Relaxed crystal structures

CdIn2Se4 (I-42m), relaxed in HSEsol:
{"group": "I-42m", "cell": {"a": 5.753, "c": 11.85}, "sites": [["Cd", "2a", 0, 0, 0], ["In", "4d", 0, 0.5, 0.25], ["Se", "8i", 0.2242, 0.2242, 0.3835]]}

Mg2SiSe4 (I-42m), relaxed in HSEsol:
{"group": "I-42m", "cell": {"a": 6.128, "c": 9.846}, "sites": [["Si", "2a", 0, 0, 0], ["Mg", "4d", 0, 0.5, 0.25], ["Se", "8i", 0.2715, 0.2715, 0.389]]}

Mg2SiSe4 (Pnma), no spin, relaxed in HSEsol:
{"group": "Pnma", "cell": {"a": 13.293, "b": 7.768, "c": 6.202}, "sites": [["Mg", "4a", 0, 0, 0], ["Mg", "4c", 0.2315, 0.25, 0.5069], ["Si", "4c", 0.4109, 0.25, 0.0952], ["Se", "4c", 0.4073, 0.25, 0.7341], ["Se", "4c", 0.5677, 0.25, 0.2428], ["Se", "8d", 0.3321, 0.0213, 0.2515]]}

Mg2SiSe4 (Pmn21), relaxed in HSEsol:
{"group": "Pmn2_1", "cell": {"a": 8.492, "b": 6.726, "c": 6.409}, "sites": [["Mg", "4b", 0.2563, 0.3068, 0.985], ["Si", "2a", 0, 0.1831, 0.4884], ["Se", "2a", 0, 0.1627, 0.8405], ["Se", "2a", 0, 0.8755, 0.3434], ["Se", "4b", 0.2306, 0.3209, 0.3877]]}

Mg2SiSe4 (Pna21), relaxed in r2SCAN:
{"group": "Pna2_1", "cell": {"a": 14.316, "b": 7.909, "c": 6.511}, "sites": [["Si", "4a", 0.1679, -0.0343, 0], ["Mg", "4a", 0.1757, 0.4718, 0.9947], ["Mg", "4a", 0.4167, 0.71, 0.9931], ["Se", "4a", 0.16, 0.9444, 0.3483], ["Se", "4a", 0.3197, -0.0237, 0.8939], ["Se", "4a", 0.0875, 0.7405, 0.8647], ["Se", "4a", 0.0862, 0.1981, 0.8931]]}

Ca2SiSe4 (Fddd), relaxed in HSEsol:
{"group": "Fddd", "origin": 2, "cell": {"a": 7.716, "b": 15.763, "c": 12.55}, "sites": [["Si", "8a", 0.125, 0.125, 0.125], ["Ca", "16g", 0.125, 0.125, 0.4255], ["Se", "32h", 0.9586, 0.0485, 0.2379]]}

Zn2SiSe4 (I-42m), relaxed in HSEsol:
{"group": "I-42m", "cell": {"a": 5.674, "c": 10.165}, "sites": [["Si", "2a", 0, 0, 0], ["Zn", "4d", 0, 0.5, 0.25], ["Se", "8i", 0.2555, 0.2555, 0.3877]]}

Sr2SiSe4 (P21/m), relaxed in HSEsol:
{"group": "P2_1/m", "cell": {"a": 6.85, "b": 6.895, "c": 8.442, "beta": 108.05}, "sites": [["Sr", "2e", 0.2244, 0.25, 0.5534], ["Sr", "2e", 0.264, 0.25, 0.0671], ["Si", "2e", 0.2223, 0.75, 0.2999], ["Se", "2e", 0.4129, 0.75, 0.1245], ["Se", "2e", 0.394, 0.75, 0.5741], ["Se", "4f", 1.0041, 0.4967, 0.2397]]}
